Relaxed structures from a DFT study of Si vacancy in PdSi (Pnma)

They can include metastable forms and reference structures, such as a clean host or a free molecule. Learned potentials proposed many of the starting structures, and made any amorphous part.

A periodic cell (Pd48Si47), relaxed in r2SCAN:
95
Lattice="0 -10.3501 6.1305 0 10.3501 6.1305 -11.1664 0 -6.1305" pbc="T T T"
Pd -11.155 0.858 -4.962
Si -10.175 -2.587 -2.635
Si -10.195 0.856 -2.633
Si -10.178 4.321 -2.629
Pd -8.388 -4.32 -1.905
Pd -8.388 -0.855 -1.905
Pd -8.391 2.605 -1.896
Pd -5.601 -0.844 -1.182
Pd -5.598 2.621 -1.174
Si -7.395 -6.047 -0.444
Si -7.388 -2.587 -0.449
Si -7.395 0.872 -0.444
Si -1.827 0.865 -0.442
Si -7.373 4.331 -0.443
Si -9.351 -7.751 0.444
Si -9.347 -4.303 0.435
Si -9.347 -0.872 0.434
Si -9.351 2.576 0.444
Si -3.768 2.585 0.446
Si -9.341 6.041 0.429
Si -3.807 -4.272 0.479
Si -3.807 -0.903 0.479
Pd -5.597 -2.588 1.142
Pd -11.154 -6.032 1.172
Pd -5.572 -6.049 1.16
Pd -11.154 0.858 1.172
Pd -5.572 0.873 1.16
Pd -11.155 4.317 1.169
Pd -5.559 4.284 1.201
Pd -11.121 7.763 1.159
Pd -8.362 -9.48 1.887
Pd -8.347 -6.013 1.892
Pd -8.357 -2.587 1.885
Pd -2.767 -2.588 1.878
Pd -8.347 0.838 1.892
Pd -2.786 0.836 1.885
Pd -8.362 4.305 1.887
Pd -2.776 4.321 1.898
Pd -8.345 7.763 1.886
Si -6.551 -7.733 2.64
Si -1.006 -4.287 2.625
Si -1.006 -0.888 2.625
Si -6.551 2.558 2.64
Si -0.987 2.587 2.62
Si -6.551 6.028 2.623
Si -6.551 9.498 2.623
Si -6.469 -4.248 2.661
Si -6.469 -0.927 2.662
Si -4.6 -9.465 3.516
Si -4.613 -5.947 3.509
Si -10.193 -2.587 3.487
Si -4.613 0.772 3.509
Si -10.178 0.854 3.502
Si -10.195 4.319 3.497
Si -4.6 4.291 3.516
Si -4.61 7.763 3.508
Pd -2.808 -7.74 4.237
Pd -8.387 -4.301 4.223
Pd -8.387 -0.874 4.223
Pd -8.39 2.571 4.234
Pd -2.808 2.565 4.237
Pd -2.801 -4.366 4.253
Pd -2.801 -0.809 4.254
Pd -2.81 6.046 4.253
Pd -2.81 9.479 4.252
Pd -5.601 6.019 4.949
Pd -0.013 -7.764 4.957
Pd -5.653 -4.325 4.997
Pd -0.002 -4.306 4.954
Pd -0.002 -0.869 4.954
Pd -5.654 -0.849 4.997
Pd -5.598 2.555 4.956
Pd -0.013 2.59 4.957
Pd -0.017 6.036 4.956
Si -1.867 -2.587 5.631
Si -1.811 -6.032 5.697
Si -7.357 -2.587 5.67
Si -7.373 0.845 5.688
Si -1.811 0.857 5.697
Si -1.827 4.31 5.689
Si -1.821 7.763 5.722
Si -3.785 -4.298 6.532
Si -3.785 -0.877 6.532
Si -9.341 -0.866 6.559
Si -3.768 2.59 6.576
Pd -5.556 -2.587 7.305
Pd -0.012 -2.588 7.28
Pd -5.559 0.892 7.332
Pd -2.78 -2.588 8.025
Pd -2.776 0.854 8.029
Pd -2.786 4.339 8.016
Si -0.99 -4.301 8.756
Si -0.99 -0.874 8.756
Si -0.987 2.589 8.751
Pd -0.017 -0.861 11.086

A periodic cell (Pd48Si47), relaxed in r2SCAN:
95
Lattice="0 -10.3501 6.1305 0 10.3501 6.1305 -11.1664 0 -6.1305" pbc="T T T"
Pd -11.141 0.868 -4.962
Si -10.165 -2.598 -2.625
Si -10.165 0.874 -2.625
Si -10.183 4.317 -2.635
Pd -8.385 -4.326 -1.903
Pd -8.377 -0.862 -1.903
Pd -8.385 2.602 -1.904
Pd -11.138 -0.862 -1.166
Pd -5.605 -0.863 -1.21
Pd -5.597 2.622 -1.167
Si -7.372 -6.057 -0.443
Si -7.389 -2.6 -0.447
Si -7.389 0.875 -0.447
Si -1.82 0.874 -0.431
Si -7.372 4.332 -0.443
Si -3.759 -0.862 0.35
Si -9.337 -7.758 0.437
Si -9.353 -4.33 0.426
Si -9.34 -0.862 0.44
Si -9.353 2.606 0.426
Si -9.337 6.034 0.437
Si -3.787 -4.287 0.477
Si -3.787 2.563 0.478
Pd -5.58 -2.583 1.143
Pd -5.58 0.856 1.143
Pd -11.158 -6.05 1.176
Pd -5.565 -6.038 1.192
Pd -11.162 -2.595 1.164
Pd -11.162 0.871 1.164
Pd -11.157 4.326 1.176
Pd -5.565 4.314 1.191
Pd -11.141 7.758 1.168
Pd -8.345 -9.484 1.883
Pd -8.347 -6.015 1.89
Pd -8.368 -2.613 1.89
Pd -2.784 -2.538 1.9
Pd -2.784 0.814 1.9
Pd -8.367 0.89 1.89
Pd -8.347 4.292 1.89
Pd -2.789 4.312 1.888
Pd -8.345 7.76 1.883
Si -6.544 -7.737 2.64
Si -1.017 -4.292 2.619
Si -6.754 -0.862 2.589
Si -0.92 -0.862 2.647
Si -1.018 2.568 2.619
Si -6.544 6.013 2.64
Si -6.545 9.488 2.607
Si -6.49 -4.264 2.661
Si -6.49 2.539 2.66
Si -4.466 -0.863 2.811
Si -4.607 -9.461 3.501
Si -4.611 -5.945 3.524
Si -10.213 -2.606 3.498
Si -10.213 0.882 3.498
Si -4.611 4.221 3.523
Si -10.183 4.31 3.496
Si -4.607 7.736 3.5
Pd -2.791 -4.365 4.25
Pd -8.398 -4.303 4.23
Pd -8.454 -0.862 4.249
Pd -8.398 2.579 4.23
Pd -2.799 9.488 4.209
Pd -2.817 -7.746 4.251
Pd -2.696 -0.862 4.302
Pd -2.79 2.641 4.25
Pd -2.817 6.021 4.251
Pd -0.019 -7.754 4.967
Pd -5.658 -4.309 4.987
Pd -0.003 -4.321 4.956
Pd -5.663 -0.86 4.997
Pd -5.658 2.585 4.987
Pd -0.002 2.598 4.956
Pd -5.597 6.003 4.963
Pd -0.019 6.029 4.967
Si -1.822 -6.037 5.702
Si -7.34 -2.57 5.663
Si -1.835 -2.628 5.677
Si -7.341 0.846 5.664
Si -1.834 0.904 5.678
Si -1.821 4.313 5.702
Si -1.82 7.752 5.7
Si -3.788 -4.297 6.53
Si -3.799 -0.862 6.537
Si -3.788 2.573 6.53
Si -9.352 -0.862 6.578
Pd -5.551 -2.612 7.315
Pd -5.551 0.889 7.316
Pd -2.777 -2.597 8.028
Pd -2.777 0.873 8.029
Pd -2.788 4.314 8.018
Si -0.988 -0.862 8.732
Si -0.993 -4.316 8.759
Si -0.992 2.592 8.759
Pd -0.026 -0.862 11.083
